Relaxed structures from a DFT study of SiCl3OH adsorbed on Si-terminated Mo5Si3(110)

They can include metastable forms and reference structures, such as a clean host or a free molecule. Learned potentials proposed many of the starting structures, and made any amorphous part.

A slab (Cl3HMo30OSi25), relaxed in rev-vdW-DF2 with the first 21 atoms held:
60
Lattice="10.0396 0 0 -0.743 10.012 0 0 0 25" pbc="T T F"
Si 9.141 0.834 6
Si 7.344 2.503 6
Si 5.547 4.172 6
Si 3.75 5.84 6
Si 1.953 7.509 6
Si 0.156 9.178 6
Mo 6.842 0.161 7.01
Mo 1.4 1.508 7.01
Mo 3.248 3.498 7.01
Mo 7.846 4.845 7.01
Mo -0.346 6.835 7.01
Mo 4.251 8.183 7.01
Si 4.121 0.834 7.129
Si 0.527 4.172 7.129
Si 6.973 7.509 7.129
Mo 8.93 2.409 8.058
Mo 5.758 2.597 8.058
Mo 5.335 5.746 8.058
Mo 2.164 5.935 8.058
Mo 1.741 9.083 8.058
Mo 8.61 9.272 8.058
Mo 5.005 0.019 9.427
Si 0.778 0.835 9.363
Si 7.462 0.837 9.374
Mo 3.241 1.658 9.437
Mo 1.413 3.356 9.441
Si 3.865 4.163 9.398
Si 7.218 4.174 9.373
Mo -0.353 4.993 9.427
Mo 7.857 6.693 9.432
Si 0.283 7.505 9.377
Si 3.629 7.506 9.373
Mo 6.092 8.33 9.432
Mo 8.94 2.434 10.712
Mo 5.73 2.598 10.738
Mo 5.356 5.764 10.711
Mo 2.164 5.91 10.739
Mo 1.768 9.097 10.719
Mo 8.595 9.258 10.721
Mo 6.855 0.177 11.733
Mo 1.37 1.481 11.696
Mo 7.865 4.86 11.723
Mo -0.332 6.848 11.736
Mo 4.265 8.213 11.718
Si 4.126 0.835 11.829
Si 0.514 4.181 11.828
Si 6.978 7.515 11.85
Mo 3.265 3.515 11.863
Si 7.35 2.515 12.748
Si 9.147 0.851 12.757
Si 5.591 4.218 12.772
Si 3.802 5.903 12.754
Si 1.966 7.514 12.756
Si 0.17 9.183 12.756
H 1.714 2.917 14.076
O 2.652 3.19 14.226
Cl 4.661 1.256 15.437
Si 3.318 2.762 15.682
Cl 4.253 4.383 16.471
Cl 1.792 2.15 16.887

A slab (Cl3HMo30OSi25), relaxed in rev-vdW-DF2 with the first 21 atoms held:
60
Lattice="10.0396 0 0 -0.743 10.012 0 0 0 25" pbc="T T F"
Si 9.141 0.834 6
Si 7.344 2.503 6
Si 5.547 4.172 6
Si 3.75 5.84 6
Si 1.953 7.509 6
Si 0.156 9.178 6
Mo 6.842 0.161 7.01
Mo 1.4 1.508 7.01
Mo 3.248 3.498 7.01
Mo 7.846 4.845 7.01
Mo -0.346 6.835 7.01
Mo 4.251 8.183 7.01
Si 4.121 0.834 7.129
Si 0.527 4.172 7.129
Si 6.973 7.509 7.129
Mo 8.93 2.409 8.058
Mo 5.758 2.597 8.058
Mo 5.335 5.746 8.058
Mo 2.164 5.935 8.058
Mo 1.741 9.083 8.058
Mo 8.61 9.272 8.058
Mo 5.002 0.017 9.431
Si 0.776 0.835 9.377
Si 7.466 0.833 9.38
Mo 3.241 1.652 9.432
Mo 1.408 3.354 9.432
Si 3.872 4.172 9.379
Si 7.221 4.173 9.379
Mo -0.354 4.989 9.431
Mo 7.853 6.692 9.433
Si 0.279 7.506 9.379
Si 3.627 7.51 9.379
Mo 6.092 8.327 9.433
Mo 8.947 2.427 10.725
Mo 5.74 2.58 10.725
Mo 5.352 5.762 10.724
Mo 2.148 5.915 10.727
Mo 1.758 9.103 10.723
Mo 8.596 9.254 10.721
Mo 6.84 0.157 11.741
Mo 1.411 1.519 11.737
Mo 3.237 3.486 11.74
Mo 7.849 4.851 11.739
Mo -0.351 6.833 11.738
Mo 4.258 8.188 11.739
Si 4.125 0.831 11.849
Si 0.523 4.176 11.85
Si 6.974 7.509 11.851
Si 9.143 0.833 12.742
Si 3.75 5.839 12.749
Si 1.954 7.512 12.749
Si 7.342 2.504 12.752
Si 5.544 4.17 12.754
Si 0.16 9.181 12.754
H 2.478 2.326 14.298
O 2.564 2.321 15.282
Cl 1.315 5.097 15.61
Cl 9.63 2.319 16.017
Si 1.473 3.126 16.169
Cl 2.093 3.013 18.099

A slab (Cl3HMo30OSi25), relaxed in rev-vdW-DF2 with the first 21 atoms held:
60
Lattice="10.0396 0 0 -0.743 10.012 0 0 0 25" pbc="T T F"
Si 9.141 0.834 6
Si 7.344 2.503 6
Si 5.547 4.172 6
Si 3.75 5.84 6
Si 1.953 7.509 6
Si 0.156 9.178 6
Mo 6.842 0.161 7.01
Mo 1.4 1.508 7.01
Mo 3.248 3.498 7.01
Mo 7.846 4.845 7.01
Mo -0.346 6.835 7.01
Mo 4.251 8.183 7.01
Si 4.121 0.834 7.129
Si 0.527 4.172 7.129
Si 6.973 7.509 7.129
Mo 8.93 2.409 8.058
Mo 5.758 2.597 8.058
Mo 5.335 5.746 8.058
Mo 2.164 5.935 8.058
Mo 1.741 9.083 8.058
Mo 8.61 9.272 8.058
Mo 5.005 0.018 9.432
Si 0.777 0.832 9.373
Si 7.471 0.829 9.375
Mo 3.242 1.656 9.432
Mo 1.412 3.354 9.426
Si 3.87 4.175 9.377
Si 7.221 4.175 9.363
Mo -0.352 4.995 9.441
Mo 7.86 6.693 9.437
Si 0.272 7.5 9.398
Si 3.623 7.512 9.373
Mo 6.095 8.331 9.427
Mo 8.954 2.421 10.712
Mo 5.746 2.582 10.72
Mo 5.347 5.774 10.719
Mo 2.14 5.933 10.739
Mo 1.758 9.106 10.71
Mo 8.613 9.244 10.739
Mo 6.857 0.175 11.733
Mo 1.414 1.528 11.723
Mo 3.261 3.513 11.736
Mo 7.822 4.814 11.696
Mo 4.281 8.199 11.719
Si 4.127 0.841 11.85
Si 0.537 4.159 11.828
Si 6.974 7.514 11.829
Mo -0.33 6.854 11.862
Si 9.153 0.841 12.748
Si 7.361 2.511 12.757
Si 5.552 4.187 12.756
Si 3.754 5.854 12.756
Si 2.011 7.566 12.754
Si 0.199 9.225 12.772
H 9.238 5.262 14.076
O 9.438 6.217 14.227
Cl 7.361 8.073 15.442
Si 8.964 6.847 15.685
Cl 0.471 7.9 16.476
Cl 8.469 5.279 16.889

A slab (Cl3HMo30OSi25), relaxed in rev-vdW-DF2 with the first 21 atoms held:
60
Lattice="10.0396 0 0 -0.743 10.012 0 0 0 25" pbc="T T F"
Si 9.141 0.834 6
Si 7.344 2.503 6
Si 5.547 4.172 6
Si 3.75 5.84 6
Si 1.953 7.509 6
Si 0.156 9.178 6
Mo 6.842 0.161 7.01
Mo 1.4 1.508 7.01
Mo 3.248 3.498 7.01
Mo 7.846 4.845 7.01
Mo -0.346 6.835 7.01
Mo 4.251 8.183 7.01
Si 4.121 0.834 7.129
Si 0.527 4.172 7.129
Si 6.973 7.509 7.129
Mo 8.93 2.409 8.058
Mo 5.758 2.597 8.058
Mo 5.335 5.746 8.058
Mo 2.164 5.935 8.058
Mo 1.741 9.083 8.058
Mo 8.61 9.272 8.058
Mo 5.002 0.017 9.432
Si 0.775 0.836 9.379
Si 7.468 0.833 9.379
Mo 3.241 1.652 9.432
Mo 1.408 3.354 9.433
Si 3.872 4.17 9.38
Si 7.222 4.173 9.379
Mo -0.353 4.989 9.432
Mo 7.853 6.691 9.431
Si 0.277 7.509 9.379
Si 3.627 7.51 9.378
Mo 6.092 8.327 9.432
Mo 8.945 2.426 10.724
Mo 5.742 2.578 10.724
Mo 5.353 5.765 10.726
Mo 2.147 5.92 10.722
Mo 1.76 9.101 10.723
Mo 8.592 9.254 10.727
Mo 6.831 0.149 11.741
Mo 1.405 1.514 11.739
Mo 3.245 3.495 11.741
Mo 7.851 4.849 11.738
Mo -0.348 6.83 11.738
Mo 4.262 8.194 11.738
Si 4.118 0.838 11.85
Si 6.978 7.505 11.85
Si 0.527 4.173 11.851
Si 9.14 0.834 12.749
Si 3.748 5.842 12.743
Si 0.16 9.18 12.749
Si 7.342 2.5 12.754
Si 5.548 4.169 12.751
Si 1.956 7.513 12.754
H 5.037 9.267 14.314
O 5.029 9.346 15.298
Cl 7.896 8.32 15.614
Cl 5.265 6.376 16.005
Si 5.92 8.315 16.175
Cl 5.76 8.906 18.11

A slab (Cl3HMo30OSi25), relaxed in rev-vdW-DF2 with the first 21 atoms held:
60
Lattice="10.0396 0 0 -0.743 10.012 0 0 0 25" pbc="T T F"
Si 9.141 0.834 6
Si 7.344 2.503 6
Si 5.547 4.172 6
Si 3.75 5.84 6
Si 1.953 7.509 6
Si 0.156 9.178 6
Mo 6.842 0.161 7.01
Mo 1.4 1.508 7.01
Mo 3.248 3.498 7.01
Mo 7.846 4.845 7.01
Mo -0.346 6.835 7.01
Mo 4.251 8.183 7.01
Si 4.121 0.834 7.129
Si 0.527 4.172 7.129
Si 6.973 7.509 7.129
Mo 8.93 2.409 8.058
Mo 5.758 2.597 8.058
Mo 5.335 5.746 8.058
Mo 2.164 5.935 8.058
Mo 1.741 9.083 8.058
Mo 8.61 9.272 8.058
Mo 5.002 0.016 9.433
Si 0.777 0.836 9.377
Si 7.465 0.833 9.377
Mo 3.241 1.652 9.432
Mo 1.409 3.353 9.428
Si 3.871 4.17 9.378
Si 7.223 4.172 9.379
Mo -0.355 4.99 9.431
Mo 7.854 6.691 9.434
Si 0.281 7.506 9.377
Si 3.628 7.511 9.377
Mo 6.092 8.326 9.434
Mo 8.943 2.422 10.724
Mo 5.741 2.583 10.724
Mo 5.358 5.766 10.723
Mo 2.152 5.919 10.723
Mo 1.756 9.1 10.725
Mo 8.592 9.249 10.72
Mo 6.84 0.16 11.738
Mo 1.399 1.506 11.734
Mo 3.248 3.497 11.738
Mo 7.851 4.851 11.742
Mo -0.35 6.832 11.736
Mo 4.253 8.187 11.736
Si 4.121 0.834 11.848
Si 0.528 4.168 11.828
Si 6.972 7.51 11.856
Si 9.139 0.826 12.749
Si 7.34 2.503 12.751
Si 5.548 4.178 12.757
Si 3.754 5.844 12.752
Si 1.952 7.508 12.754
Si 0.151 9.175 12.756
H 0.08 5.144 14.351
O 0.47 5.214 15.25
Cl 2.327 2.781 15.386
Cl 9.145 2.629 16.118
Si 0.739 3.868 16.113
Cl 1.173 4.464 18.005
